Relaxed structures: R-3 Y6WO12(10-11) on Pnma SrCO3(100)

2 cells of Y6WO12(10-11) on 2 of SrCO3(100), with [10-1-2] along [001]; the film is strained by +4.9% and +0.5% in the plane and −2.0% along its normal. The learned potential PET-MAD placed the film on the substrate, for up to three pairs of terminations. DFT then relaxed up to 6 Å on each side of the interface, with the rest of the substrate held and the rest of the film rigid, and the same atoms of each slab alone.

The interface (28 C, 156 O, 28 Sr, 6 W and 36 Y atoms), relaxed in r2SCAN+rVV10:
254
Lattice="0 8.4067 0 -10.2148 0 0 0 0 51.84" pbc="T T F"
O -8.931 0.847 6.714
O -3.823 0.847 6.714
C -8.934 2.13 6.717
C -3.826 2.13 6.717
O -10.045 2.785 6.756
O -7.824 2.788 6.782
O -4.938 2.785 6.756
O -2.717 2.788 6.782
Sr -6.383 0.879 7.556
Sr -1.276 0.879 7.556
Sr -8.94 4.828 7.728
Sr -3.832 4.828 7.728
O -7.5 6.925 8.426
O -5.271 6.925 8.431
O -2.392 6.925 8.426
O -0.164 6.925 8.431
O -6.386 4.999 8.514
O -1.278 4.999 8.514
C -6.386 6.287 8.48
C -1.278 6.287 8.48
O -10.05 1.539 9.634
O -7.822 1.537 9.642
O -4.943 1.539 9.634
O -2.715 1.537 9.642
C -8.936 2.176 9.65
C -3.828 2.176 9.65
O -8.934 3.463 9.753
O -3.827 3.463 9.753
Sr -8.937 7.726 10.472
Sr -3.829 7.726 10.472
Sr -6.384 3.511 10.619
Sr -1.277 3.511 10.619
O -6.384 7.677 11.415
O -1.276 7.677 11.415
O -7.499 5.749 11.484
O -5.27 5.747 11.487
O -2.391 5.749 11.484
O -0.163 5.747 11.487
C -6.384 6.395 11.483
C -1.277 6.395 11.483
O -8.938 0.739 12.626
O -3.831 0.739 12.626
C -8.938 2.027 12.564
C -3.831 2.027 12.564
O -10.056 2.678 12.565
O -7.82 2.678 12.565
O -4.949 2.678 12.565
O -2.712 2.678 12.565
Sr -8.938 4.907 13.477
Sr -3.831 4.907 13.477
Sr -6.384 0.703 13.558
Sr -1.277 0.703 13.558
O -6.384 4.942 14.409
O -1.277 4.942 14.409
C -6.384 6.231 14.471
C -1.277 6.231 14.471
O -7.503 6.881 14.469
O -5.266 6.881 14.469
O -2.395 6.881 14.469
O -0.158 6.881 14.469
O -10.056 1.526 15.522
O -7.82 1.526 15.522
O -4.949 1.526 15.522
O -2.712 1.526 15.522
C -8.938 2.176 15.521
C -3.831 2.176 15.521
O -8.938 3.465 15.583
O -3.831 3.465 15.583
Sr -8.938 7.703 16.434
Sr -3.831 7.703 16.434
Sr -6.384 3.5 16.515
Sr -1.277 3.5 16.515
O -7.503 5.729 17.427
O -5.266 5.729 17.427
O -2.395 5.729 17.427
O -0.158 5.729 17.427
C -6.384 6.379 17.428
C -1.277 6.379 17.428
O -6.384 7.668 17.366
O -1.277 7.668 17.366
O -8.938 0.739 18.54
O -3.831 0.739 18.54
C -8.938 2.027 18.478
C -3.831 2.027 18.478
O -10.056 2.678 18.479
O -7.82 2.678 18.479
O -4.949 2.678 18.479
O -2.712 2.678 18.479
Sr -8.938 4.907 19.391
Sr -3.831 4.907 19.391
Sr -6.384 0.703 19.472
Sr -1.277 0.703 19.472
O -6.384 4.942 20.323
O -1.277 4.942 20.323
C -6.384 6.231 20.385
C -1.277 6.231 20.385
O -7.503 6.881 20.384
O -5.266 6.881 20.384
O -2.395 6.881 20.384
O -0.158 6.881 20.384
O -7.815 1.533 21.422
C -8.925 2.18 21.425
O -10.044 1.538 21.455
O -4.934 1.552 21.463
O -2.704 1.573 21.452
C -3.825 2.207 21.489
O -8.931 3.466 21.458
O -3.835 3.49 21.604
Sr -6.387 3.506 22.441
Sr -1.245 3.522 22.394
Sr -9.028 7.675 22.35
Sr -3.785 7.783 22.39
O -1.334 7.532 23.012
O -7.429 5.732 23.293
C -1.275 6.297 23.305
O -6.457 7.738 23.348
O -2.37 5.6 23.443
O -0.133 5.685 23.37
O -5.208 5.883 23.407
C -6.359 6.452 23.364
O -8.323 2.589 24.147
C -9.453 1.991 24.41
O -9.467 0.719 24.47
O -3.673 1.352 24.607
O -5.47 2.672 24.74
O -0.286 2.703 24.664
C -4.313 2.313 25.152
Sr -7.09 0.78 25.322
Sr -8.617 4.726 25.31
Sr -3.692 5.534 25.604
O -1.845 7.193 25.743
O -3.763 2.951 26.182
O -6.193 5.238 26.153
C -6.476 6.459 26.241
O -7.705 6.884 26.244
O -5.514 7.357 26.235
Sr -1.825 1.171 26.294
C -0.751 6.95 26.325
O -0.282 5.75 26.362
O -0.107 7.904 26.916
O -8.747 3.708 27.628
O -7.439 0.877 27.832
O -2.616 5.162 27.94
O -3.287 -0.001 27.981
Y -0.445 4.404 28.179
Y -5.366 0.09 28.281
O -1.575 2.427 28.519
Y -8.681 7.613 28.485
Y -3.656 3.433 28.694
O -6.633 6.589 28.662
O -5.387 2.198 29.11
Y -7.673 2.625 29.163
O -0.214 6.372 29.188
Y -2.454 6.916 29.3
O -9.667 1.106 29.799
O -4.646 5.169 29.995
O -0.185 3.702 30.347
W -1.032 1.979 30.358
W -6.229 6.137 30.428
O -5.201 7.84 30.41
O -7.329 4.603 30.523
O -2.057 0.416 30.569
O -2.882 2.925 30.767
O -7.981 7.167 30.806
Y -4.857 1.554 31.279
O -7.101 1.901 31.329
Y -9.91 5.776 31.274
O -1.984 6.107 31.371
Y -8.619 0.55 32.224
O -0.54 1.786 32.176
Y -3.543 4.757 32.223
O -5.752 5.928 32.262
Y -7.14 3.749 32.729
Y -2.021 7.952 32.749
O -4.986 3.124 32.868
O -10.083 7.347 32.875
O -4.054 0.473 32.985
O -9.162 4.676 32.985
O -8.43 2.199 33.824
O -3.322 6.402 33.824
O -2.417 3.733 33.956
O -7.525 7.936 33.956
Y -0.265 3.104 34.063
Y -5.373 7.308 34.063
O -1.666 0.839 34.638
Y -3.832 2.105 34.568
O -6.773 5.043 34.638
Y -8.939 6.308 34.568
O -5.432 0.799 35.358
O -0.324 5.002 35.358
Y -7.688 1.112 35.565
Y -2.581 5.315 35.565
O -4.577 3.85 36.012
O -9.685 8.053 36.012
O -0.108 2.231 36.282
O -5.215 6.435 36.282
W -1.135 0.589 36.463
W -6.242 4.792 36.463
O -7.267 3.153 36.646
O -2.16 7.357 36.646
O -2.8 1.531 36.911
O -7.907 5.734 36.911
Y -4.793 0.067 37.361
Y -9.901 4.271 37.361
O -7.052 0.385 37.569
O -1.945 4.588 37.569
O -0.601 0.343 38.288
O -5.709 4.546 38.288
Y -3.543 3.279 38.357
Y -8.65 7.482 38.357
Y -7.109 2.279 38.865
Y -2.001 6.483 38.865
O -4.959 1.651 38.97
O -10.067 5.855 38.97
O -9.162 3.186 39.102
O -4.054 7.389 39.102
O -8.43 0.708 39.941
O -3.322 4.911 39.941
O -2.417 2.242 40.074
O -7.525 6.445 40.074
Y -0.265 1.614 40.18
Y -5.373 5.817 40.18
Y -3.866 0.616 40.689
O -6.792 3.619 40.707
Y -8.973 4.819 40.689
O -1.684 7.822 40.707
O -0.312 3.484 41.568
O -5.419 7.687 41.568
Y -2.521 3.842 41.651
Y -7.629 8.046 41.651
O -4.501 2.463 42.095
O -9.608 6.667 42.095
O -0.189 0.796 42.391
O -5.297 4.999 42.391
O -7.215 1.707 42.577
W -6.342 3.455 42.552
O -2.107 5.91 42.577
W -1.235 7.659 42.552
O -2.864 0.126 42.981
O -7.971 4.329 42.981
Y -9.967 2.749 43.749
Y -4.86 6.952 43.749
O -2.063 3.196 43.885
O -7.17 7.4 43.885
Y -3.835 1.941 44.117
Y -8.943 6.144 44.117
O -5.835 3.028 44.319
O -0.727 7.231 44.319
Y -7.031 1.073 44.733
Y -1.923 5.276 44.733
O -4.935 0.365 44.978
O -10.043 4.568 44.978
O -9.004 1.472 45.097
O -3.897 5.675 45.097

The strained slab of R-3 Y6WO12(10-11) alone (72 O, 6 W and 36 Y atoms), relaxed in r2SCAN+rVV10:
114
Lattice="0 8.4067 0 -10.2148 0 0 0 0 30.72" pbc="T T F"
O -8.592 3.955 6.756
O -3.484 8.158 6.756
O -7.558 0.858 6.858
O -2.451 5.062 6.858
Y -5.464 0.142 7.095
Y -0.357 4.346 7.095
O -1.547 2.398 7.505
O -6.654 6.601 7.505
Y -3.548 3.479 7.702
Y -8.656 7.682 7.702
O -5.323 2.225 7.953
O -0.216 6.428 7.953
Y -7.611 2.674 8.076
Y -2.503 6.878 8.076
O -9.659 1.075 8.846
O -4.552 5.279 8.846
W -1.051 1.967 9.282
O -0.194 3.722 9.264
W -6.159 6.17 9.282
O -5.302 7.925 9.264
O -2.117 0.436 9.441
O -7.225 4.64 9.441
O -2.893 2.967 9.736
O -8.001 7.17 9.736
Y -4.862 1.582 10.177
Y -9.969 5.785 10.177
O -7.085 1.938 10.25
O -1.978 6.142 10.25
Y -8.639 0.603 11.146
O -0.592 1.797 11.124
Y -3.531 4.806 11.146
O -5.699 6 11.124
Y -7.133 3.796 11.634
Y -2.025 7.999 11.634
O -4.987 3.173 11.771
O -10.095 7.376 11.771
O -4.059 0.519 11.886
O -9.167 4.722 11.886
O -8.435 2.244 12.725
O -3.328 6.448 12.725
O -2.422 3.778 12.857
O -7.53 7.982 12.857
Y -0.271 3.15 12.964
Y -5.378 7.354 12.964
O -1.671 0.885 13.539
Y -3.837 2.151 13.469
O -6.779 5.088 13.539
Y -8.944 6.354 13.469
O -5.437 0.844 14.259
O -0.329 5.048 14.259
Y -7.694 1.157 14.466
Y -2.586 5.361 14.466
O -4.582 3.896 14.913
O -9.69 8.099 14.913
O -0.113 2.277 15.183
O -5.22 6.48 15.183
W -1.14 0.635 15.364
W -6.247 4.838 15.364
O -7.272 3.199 15.547
O -2.165 7.402 15.547
O -2.805 1.577 15.812
O -7.913 5.78 15.812
Y -4.799 0.113 16.262
Y -9.906 4.316 16.262
O -7.057 0.431 16.47
O -1.95 4.634 16.47
O -0.607 0.388 17.189
O -5.714 4.592 17.189
Y -3.548 3.325 17.258
Y -8.656 7.528 17.258
Y -7.114 2.325 17.766
Y -2.006 6.528 17.766
O -4.964 1.697 17.871
O -10.072 5.9 17.871
O -9.167 3.231 18.003
O -4.059 7.434 18.003
O -8.435 0.754 18.842
O -3.328 4.957 18.842
O -2.422 2.288 18.974
O -7.53 6.491 18.974
Y -0.271 1.659 19.081
Y -5.378 5.863 19.081
Y -3.871 0.661 19.59
O -6.797 3.665 19.608
Y -8.978 4.865 19.59
O -1.689 7.868 19.608
O -0.317 3.529 20.469
O -5.425 7.733 20.469
Y -2.526 3.888 20.552
Y -7.634 8.091 20.552
O -4.506 2.509 20.996
O -9.613 6.712 20.996
O -0.195 0.841 21.292
O -5.302 5.045 21.292
O -7.22 1.752 21.478
W -6.348 3.501 21.453
O -2.112 5.956 21.478
W -1.24 7.705 21.453
O -2.869 0.171 21.882
O -7.976 4.375 21.882
Y -9.973 2.795 22.65
Y -4.865 6.998 22.65
O -2.068 3.242 22.786
O -7.175 7.446 22.786
Y -3.841 1.987 23.018
Y -8.948 6.19 23.018
O -5.84 3.074 23.22
O -0.733 7.277 23.22
Y -7.036 1.118 23.634
Y -1.928 5.322 23.634
O -4.94 0.41 23.879
O -10.048 4.614 23.879
O -9.009 1.517 23.998
O -3.902 5.721 23.998

The interface (28 C, 156 O, 28 Sr, 6 W and 36 Y atoms), relaxed in r2SCAN+rVV10:
254
Lattice="0 8.4067 0 -10.2148 0 0 0 0 51.84" pbc="T T F"
O -8.931 0.847 6.516
O -3.823 0.847 6.516
C -8.934 2.13 6.52
C -3.826 2.13 6.52
O -10.045 2.785 6.558
O -7.824 2.788 6.585
O -4.938 2.785 6.558
O -2.717 2.788 6.585
Sr -6.383 0.879 7.359
Sr -1.276 0.879 7.359
Sr -8.94 4.828 7.531
Sr -3.832 4.828 7.531
O -7.5 6.925 8.229
O -5.271 6.925 8.234
O -2.392 6.925 8.229
O -0.164 6.925 8.234
O -6.386 4.999 8.316
O -1.278 4.999 8.316
C -6.386 6.287 8.282
C -1.278 6.287 8.282
O -10.05 1.539 9.436
O -7.822 1.537 9.444
O -4.943 1.539 9.436
O -2.715 1.537 9.444
C -8.936 2.176 9.452
C -3.828 2.176 9.452
O -8.934 3.463 9.555
O -3.827 3.463 9.555
Sr -8.937 7.726 10.274
Sr -3.829 7.726 10.274
Sr -6.384 3.511 10.421
Sr -1.277 3.511 10.421
O -6.384 7.677 11.217
O -1.276 7.677 11.217
O -7.499 5.749 11.286
O -5.27 5.747 11.289
O -2.391 5.749 11.286
O -0.163 5.747 11.289
C -6.384 6.395 11.286
C -1.277 6.395 11.286
O -8.938 0.739 12.428
O -3.831 0.739 12.428
C -8.938 2.027 12.366
C -3.831 2.027 12.366
O -10.056 2.678 12.367
O -7.82 2.678 12.367
O -4.949 2.678 12.367
O -2.712 2.678 12.367
Sr -8.938 4.907 13.279
Sr -3.831 4.907 13.279
Sr -6.384 0.703 13.36
Sr -1.277 0.703 13.36
O -6.384 4.942 14.211
O -1.277 4.942 14.211
C -6.384 6.231 14.273
C -1.277 6.231 14.273
O -7.503 6.881 14.272
O -5.266 6.881 14.272
O -2.395 6.881 14.272
O -0.158 6.881 14.272
O -10.056 1.526 15.325
O -7.82 1.526 15.325
O -4.949 1.526 15.325
O -2.712 1.526 15.325
C -8.938 2.176 15.323
C -3.831 2.176 15.323
O -8.938 3.465 15.385
O -3.831 3.465 15.385
Sr -8.938 7.703 16.236
Sr -3.831 7.703 16.236
Sr -6.384 3.5 16.317
Sr -1.277 3.5 16.317
O -7.503 5.729 17.229
O -5.266 5.729 17.229
O -2.395 5.729 17.229
O -0.158 5.729 17.229
C -6.384 6.379 17.23
C -1.277 6.379 17.23
O -6.384 7.668 17.168
O -1.277 7.668 17.168
O -8.938 0.739 18.343
O -3.831 0.739 18.343
C -8.938 2.027 18.28
C -3.831 2.027 18.28
O -10.056 2.678 18.282
O -7.82 2.678 18.282
O -4.949 2.678 18.282
O -2.712 2.678 18.282
Sr -8.938 4.907 19.193
Sr -3.831 4.907 19.193
Sr -6.384 0.703 19.274
Sr -1.277 0.703 19.274
O -6.384 4.942 20.125
O -1.277 4.942 20.125
C -6.384 6.231 20.187
C -1.277 6.231 20.187
O -7.503 6.881 20.186
O -5.266 6.881 20.186
O -2.395 6.881 20.186
O -0.158 6.881 20.186
O -7.814 1.55 21.242
O -4.931 1.534 21.232
O -2.702 1.547 21.229
C -3.818 2.186 21.233
O -10.042 1.548 21.263
C -8.928 2.196 21.267
O -3.829 3.469 21.308
O -8.93 3.481 21.356
Sr -3.833 7.717 22.134
Sr -1.275 3.52 22.227
Sr -8.928 7.722 22.177
Sr -6.345 3.482 22.253
O -7.449 5.695 23.039
O -2.35 5.755 23.049
C -6.347 6.378 23.115
C -1.26 6.434 23.147
O -6.388 7.659 23.071
O -1.281 7.712 23.056
O -5.227 5.751 23.163
O -0.136 5.799 23.25
O -3.939 0.886 24.148
C -3.94 2.174 24.221
O -7.866 2.521 24.209
O -2.817 2.815 24.153
C -9.002 1.906 24.294
O -10.095 2.61 24.32
O -9.042 0.636 24.395
O -5.03 2.808 24.421
Sr -8.758 4.774 24.921
Sr -1.633 0.853 25.196
Sr -3.582 5.082 25.19
Sr -6.355 0.62 25.318
O -1.883 6.747 25.686
O -7.442 6.675 25.864
C -6.276 6.13 26.062
O -5.226 6.839 26.068
O -6.198 4.835 26.17
C -0.816 6.82 26.354
O -0.006 5.84 26.527
O -0.476 7.987 26.845
O -3.304 0.924 27.274
O -7.276 0.687 27.504
O -3.064 4.352 27.514
Y -8.729 7.608 27.769
Y -5.024 3.92 28.067
O -7.36 5.896 28.517
O -7.401 3.307 28.836
W -3.615 0.312 28.909
O -2.678 7.198 28.875
O -4.765 2.073 29.227
O -10.114 3.642 29.222
O -9.81 6.151 29.222
W -8.549 4.665 29.269
O -5.216 7.925 29.334
Y -1.992 5.118 29.406
Y -6.943 1.125 29.619
O -9.229 0.536 29.699
O -4.359 4.849 29.872
O -2.678 0.95 30.413
Y -0.564 1.981 30.664
Y -5.837 6.241 30.774
O -8.034 5.01 30.941
Y -4.264 3.003 31.236
O -2.075 3.611 31.19
Y -9.463 7.24 31.211
O -7.261 7.836 31.349
O -1.308 6.259 31.436
O -6.35 2.1 31.544
O -0.5 0.375 32.251
O -5.609 4.577 32.309
O -9.782 3.003 32.42
O -4.679 7.238 32.408
Y -2.526 7.797 32.465
Y -7.611 3.592 32.645
Y -6.137 0.431 33.039
Y -1.029 4.634 33.039
O -3.971 1.696 33.109
O -9.078 5.9 33.109
O -7.737 1.737 33.829
O -2.629 5.94 33.829
Y -9.993 1.424 34.036
Y -4.886 5.627 34.036
O -1.775 2.889 34.483
O -6.882 7.092 34.483
O -2.413 0.304 34.753
O -7.52 4.507 34.753
W -3.44 1.946 34.934
W -8.547 6.15 34.934
O -4.465 3.586 35.117
O -9.572 7.789 35.117
O -5.105 1.004 35.382
O -10.213 5.208 35.382
Y -7.098 2.468 35.831
Y -1.991 6.671 35.831
O -9.357 2.151 36.039
O -4.25 6.354 36.039
O -2.906 2.193 36.759
Y -0.741 3.46 36.828
O -8.014 6.396 36.759
Y -5.848 7.663 36.828
Y -9.414 0.256 37.336
Y -4.306 4.46 37.336
O -7.264 0.884 37.441
O -2.157 5.088 37.441
O -6.359 3.553 37.573
O -1.252 7.757 37.573
O -0.52 1.828 38.412
O -5.627 6.031 38.412
O -4.722 0.294 38.544
O -9.829 4.497 38.544
Y -2.57 0.922 38.651
Y -7.678 5.125 38.651
Y -6.137 1.921 39.156
O -3.971 3.187 39.226
Y -1.029 6.125 39.156
O -9.078 7.39 39.226
O -7.737 3.228 39.946
O -2.629 7.431 39.946
Y -9.993 2.915 40.153
Y -4.886 7.118 40.153
O -6.882 0.144 40.526
O -1.775 4.348 40.526
O -2.453 1.771 40.881
O -7.561 5.974 40.881
W -3.455 3.466 41.019
W -8.562 7.67 41.019
O -9.572 0.865 41.269
O -4.465 5.068 41.269
O -5.125 2.517 41.492
O -0.017 6.72 41.492
Y -7.142 3.951 41.976
Y -2.034 8.155 41.976
O -9.337 3.595 42.172
O -4.229 7.798 42.172
O -2.817 3.719 42.809
O -7.924 7.922 42.809
Y -5.772 0.705 43.007
Y -0.664 4.908 43.007
O -7.252 2.331 43.643
O -2.145 6.534 43.643
Y -9.459 1.776 43.66
Y -4.351 5.979 43.66
O -1.372 0.784 43.861
O -6.479 4.987 43.861
O -4.616 1.773 44.547
O -9.723 5.976 44.547
Y -2.632 2.696 44.643
O -0.557 3.299 44.552
Y -7.739 6.899 44.643
O -5.665 7.502 44.552
Y -5.9 3.318 45.124
Y -0.793 7.521 45.124
O -9.146 0.166 45.294
O -4.039 4.37 45.294

The strained slab of R-3 Y6WO12(10-11) alone (72 O, 6 W and 36 Y atoms), relaxed in r2SCAN+rVV10:
114
Lattice="0 8.4067 0 -10.2148 0 0 0 0 32" pbc="T T F"
O -3.305 1.206 7.076
O -8.41 5.411 7.076
Y -4.227 3.431 7.534
O -2.378 4.093 7.465
Y -9.333 7.635 7.532
O -7.485 8.3 7.463
O -7.473 3.099 8.299
O -2.369 7.299 8.298
W -3.491 0.274 8.579
W -8.598 4.478 8.579
O -10.132 3.56 8.897
O -5.027 7.765 8.898
O -4.752 1.922 9.013
O -9.86 6.125 9.011
Y -6.939 0.976 9.211
Y -1.832 5.179 9.211
O -9.42 0.522 9.345
O -4.313 4.726 9.346
O -2.637 0.847 10.14
O -7.746 5.053 10.141
Y -0.602 1.974 10.374
Y -5.71 6.178 10.374
Y -4.296 3.008 10.89
O -2.08 3.615 10.922
Y -9.403 7.211 10.889
O -7.188 7.82 10.922
O -6.388 2.094 11.172
O -1.281 6.297 11.172
O -0.456 0.374 11.938
O -5.564 4.578 11.939
O -9.752 3.031 12.055
O -4.645 7.235 12.055
Y -7.607 3.628 12.178
Y -2.499 7.831 12.178
Y -6.111 0.442 12.685
Y -1.003 4.645 12.685
O -3.945 1.707 12.755
O -9.052 5.91 12.755
O -7.71 1.748 13.474
O -2.603 5.951 13.474
Y -9.967 1.435 13.681
Y -4.86 5.638 13.681
O -1.749 2.9 14.129
O -6.856 7.103 14.129
O -2.386 0.315 14.398
O -7.494 4.518 14.398
W -3.414 1.957 14.58
W -8.521 6.161 14.58
O -4.439 3.596 14.762
O -9.546 7.8 14.762
O -5.079 1.015 15.028
O -10.186 5.219 15.028
Y -7.072 2.479 15.477
Y -1.965 6.682 15.477
O -9.331 2.161 15.685
O -4.223 6.365 15.685
O -2.88 2.204 16.405
O -7.987 6.407 16.405
Y -0.714 3.471 16.474
Y -5.822 7.674 16.474
Y -9.387 0.267 16.982
Y -4.28 4.47 16.982
O -7.238 0.895 17.086
O -2.131 5.098 17.086
O -6.333 3.564 17.219
O -1.226 7.768 17.219
O -0.494 1.838 18.058
O -5.601 6.042 18.058
O -4.696 0.305 18.19
O -9.803 4.508 18.19
Y -2.544 0.933 18.297
Y -7.652 5.136 18.297
Y -6.111 1.932 18.802
Y -1.003 6.136 18.802
O -3.945 3.198 18.872
O -9.052 7.401 18.872
O -7.71 3.239 19.591
O -2.603 7.442 19.591
Y -9.967 2.925 19.799
Y -4.86 7.129 19.799
O -6.856 0.155 20.171
O -1.749 4.359 20.171
O -2.427 1.782 20.526
O -7.535 5.985 20.526
W -3.429 3.477 20.664
W -8.536 7.681 20.664
O -9.546 0.876 20.914
O -4.439 5.079 20.914
O -5.099 2.527 21.138
O -10.206 6.731 21.138
Y -7.115 3.962 21.622
Y -2.008 8.166 21.622
O -9.31 3.606 21.817
O -4.203 7.809 21.817
O -2.79 3.729 22.455
O -7.898 7.933 22.455
Y -5.746 0.716 22.652
Y -0.638 4.919 22.652
Y -9.433 1.787 23.306
O -7.226 2.342 23.289
Y -4.325 5.99 23.306
O -2.119 6.545 23.289
O -1.345 0.795 23.506
O -6.453 4.998 23.506
O -4.59 1.784 24.192
O -0.531 3.31 24.198
O -9.697 5.987 24.192
O -5.638 7.513 24.198
Y -2.606 2.707 24.289
Y -7.713 6.91 24.289
Y -5.874 3.329 24.77
Y -0.767 7.532 24.77
O -9.12 0.177 24.94
O -4.013 4.38 24.94

The interface (28 C, 156 O, 28 Sr, 6 W and 36 Y atoms), relaxed in r2SCAN+rVV10:
254
Lattice="0 8.4067 0 -10.2148 0 0 0 0 53.76" pbc="T T F"
O -8.931 0.847 7.371
O -3.823 0.847 7.371
C -8.934 2.13 7.374
C -3.826 2.13 7.374
O -10.045 2.785 7.412
O -7.824 2.788 7.439
O -4.938 2.785 7.412
O -2.717 2.788 7.439
Sr -6.383 0.879 8.213
Sr -1.276 0.879 8.213
Sr -8.94 4.828 8.385
Sr -3.832 4.828 8.385
C -6.386 6.287 9.137
C -1.278 6.287 9.137
O -7.5 6.925 9.083
O -5.271 6.925 9.088
O -2.392 6.925 9.083
O -0.164 6.925 9.088
O -6.386 4.999 9.171
O -1.278 4.999 9.171
O -10.05 1.539 10.291
O -7.822 1.537 10.299
O -4.943 1.539 10.291
O -2.715 1.537 10.299
C -8.936 2.176 10.307
C -3.828 2.176 10.307
O -8.934 3.463 10.409
O -3.827 3.463 10.409
Sr -8.937 7.726 11.129
Sr -3.829 7.726 11.129
Sr -6.384 3.511 11.276
Sr -1.277 3.511 11.276
O -7.499 5.749 12.141
O -5.27 5.747 12.144
O -2.391 5.749 12.141
O -0.163 5.747 12.144
C -6.384 6.395 12.14
C -1.277 6.395 12.14
O -6.384 7.677 12.071
O -1.276 7.677 12.071
C -8.938 2.027 13.221
C -3.831 2.027 13.221
O -10.056 2.678 13.222
O -7.82 2.678 13.222
O -4.949 2.678 13.222
O -2.712 2.678 13.222
O -8.938 0.739 13.283
O -3.831 0.739 13.283
Sr -8.938 4.907 14.134
Sr -3.831 4.907 14.134
Sr -6.384 0.703 14.215
Sr -1.277 0.703 14.215
O -6.384 4.942 15.065
O -1.277 4.942 15.065
C -6.384 6.231 15.128
C -1.277 6.231 15.128
O -7.503 6.881 15.126
O -5.266 6.881 15.126
O -2.395 6.881 15.126
O -0.158 6.881 15.126
O -10.056 1.526 16.179
O -7.82 1.526 16.179
O -4.949 1.526 16.179
O -2.712 1.526 16.179
C -8.938 2.176 16.178
C -3.831 2.176 16.178
O -8.938 3.465 16.24
O -3.831 3.465 16.24
Sr -8.938 7.703 17.091
Sr -3.831 7.703 17.091
Sr -6.384 3.5 17.172
Sr -1.277 3.5 17.172
O -6.384 7.668 18.023
O -1.277 7.668 18.023
O -7.503 5.729 18.084
O -5.266 5.729 18.084
O -2.395 5.729 18.084
O -0.158 5.729 18.084
C -6.384 6.379 18.085
C -1.277 6.379 18.085
C -8.938 2.027 19.135
C -3.831 2.027 19.135
O -10.056 2.678 19.136
O -7.82 2.678 19.136
O -4.949 2.678 19.136
O -2.712 2.678 19.136
O -8.938 0.739 19.197
O -3.831 0.739 19.197
Sr -8.938 4.907 20.048
Sr -3.831 4.907 20.048
Sr -6.384 0.703 20.129
Sr -1.277 0.703 20.129
O -6.384 4.942 20.98
O -1.277 4.942 20.98
C -6.384 6.231 21.042
C -1.277 6.231 21.042
O -7.503 6.881 21.041
O -5.266 6.881 21.041
O -2.395 6.881 21.041
O -0.158 6.881 21.041
O -10.064 1.573 22.096
O -7.832 1.569 22.1
O -4.955 1.553 22.148
O -2.724 1.563 22.122
C -8.947 2.216 22.117
C -3.841 2.205 22.143
O -8.95 3.498 22.216
O -3.844 3.487 22.224
Sr -9.022 7.738 22.975
Sr -3.776 7.739 22.999
Sr -6.4 3.553 23.079
Sr -1.292 3.478 23.21
O -7.499 5.773 23.85
O -1.304 7.649 23.776
O -6.4 7.709 23.772
O -2.39 5.699 23.883
O -5.27 5.797 23.89
C -6.389 6.421 23.855
C -1.292 6.384 23.908
O -0.163 5.744 24.006
O -9.013 0.803 25.022
O -7.973 2.767 25.06
C -9.076 2.066 25.173
C -3.915 2.115 25.243
O -5.03 2.774 25.207
O -3.937 0.828 25.252
O -2.802 2.749 25.343
O -10.17 2.671 25.465
Sr -6.571 0.777 25.644
Sr -8.835 5.008 25.881
Sr -3.849 5.088 25.964
O -2.272 6.884 26.433
O -6.301 5.138 26.491
O -7.493 7.025 26.605
O -1.096 5.007 26.711
C -1.184 6.313 26.701
C -6.367 6.383 26.677
Sr -1.732 0.799 26.852
O -0.113 6.985 26.941
O -5.327 7.12 26.973
O -3.535 4.894 28.494
O -8.527 0.676 28.578
Y -1.572 3.976 28.663
O -2.793 2.205 28.836
Y -6.691 7.909 28.819
Y -4.885 3.132 29.148
O -1.815 8.074 29.132
Y -9.909 7.348 29.22
O -6.923 3.771 29.279
O -8.007 6.422 29.507
O -6.037 1.29 29.956
O -1.089 5.58 30.042
O -0.246 2.891 30.112
Y -8.242 2.249 30.171
Y -3.168 6.54 30.151
O -5.339 6.995 30.328
Y -1.722 1.261 30.683
Y -6.762 5.338 30.922
O -9.858 0.118 31.038
O -4.619 4.135 30.978
O -3.22 8.352 31.597
O -8.374 4.051 31.653
Y -0.327 4.452 31.828
Y -5.478 0.266 31.874
O -2.349 3.029 32.263
O -7.475 7.197 32.349
O -8.054 1.335 32.506
O -3.071 5.596 32.548
W -4.02 3.963 32.791
W -9.137 8.164 32.792
O -10.129 6.478 32.899
O -5.011 2.27 32.951
O -5.729 4.838 33.23
O -0.559 0.645 33.373
Y -2.572 7.636 33.636
Y -7.72 3.385 33.659
O -9.956 3.737 33.866
O -4.849 7.94 33.866
O -3.505 3.695 34.585
O -8.613 7.898 34.585
Y -1.339 2.428 34.654
Y -6.447 6.631 34.654
Y -4.905 1.428 35.162
Y -10.013 5.631 35.162
O -2.756 0.8 35.267
O -7.863 5.003 35.267
O -6.958 2.334 35.399
O -1.851 6.538 35.399
O -1.119 4.06 36.238
O -6.226 8.263 36.238
O -0.214 1.391 36.371
O -5.321 5.594 36.371
Y -8.277 0.762 36.477
Y -3.169 4.966 36.477
Y -6.736 3.966 36.982
Y -1.628 8.169 36.982
O -4.57 2.7 37.053
O -9.677 6.904 37.053
O -8.336 2.66 37.772
O -3.228 6.863 37.772
Y -0.378 2.973 37.979
Y -5.485 7.176 37.979
O -2.374 1.508 38.426
O -7.481 5.711 38.426
O -3.011 4.093 38.696
O -8.119 8.296 38.696
W -4.039 2.45 38.877
W -9.146 6.654 38.877
O -5.064 0.811 39.06
O -10.171 5.014 39.06
O -5.704 3.392 39.325
O -0.597 7.596 39.325
Y -7.697 1.929 39.775
Y -2.59 6.132 39.775
O -9.956 2.246 39.983
O -4.849 6.45 39.983
O -3.505 2.204 40.702
O -8.613 6.407 40.702
Y -1.339 0.937 40.771
Y -6.447 5.14 40.771
O -7.873 3.549 41.32
O -2.765 7.753 41.32
Y -10.074 4.042 41.433
Y -4.967 8.245 41.433
O -6.983 0.851 41.537
O -1.876 5.054 41.537
O -1.24 2.468 42.407
O -6.348 6.671 42.407
Y -3.191 3.433 42.56
O -5.337 4.154 42.574
Y -8.298 7.637 42.56
O -0.23 8.357 42.574
Y -6.947 2.586 43.058
Y -1.839 6.79 43.058
O -4.704 1.57 43.215
O -9.811 5.773 43.215
O -9.293 3.335 43.679
O -4.186 7.538 43.679
O -8.03 0.911 44.037
O -2.923 5.114 44.037
Y -0.259 1.409 44.249
Y -5.366 5.613 44.249
W -3.855 0.714 44.634
W -8.963 4.918 44.634
O -2.115 0.001 44.767
O -7.223 4.204 44.767
O -2.934 2.401 44.929
O -8.041 6.604 44.929
Y -7.799 0.152 45.937
O -5.087 0.55 45.906
Y -2.691 4.355 45.937
O -10.194 4.753 45.906
O -9.629 0.882 46.208
O -4.521 5.085 46.208
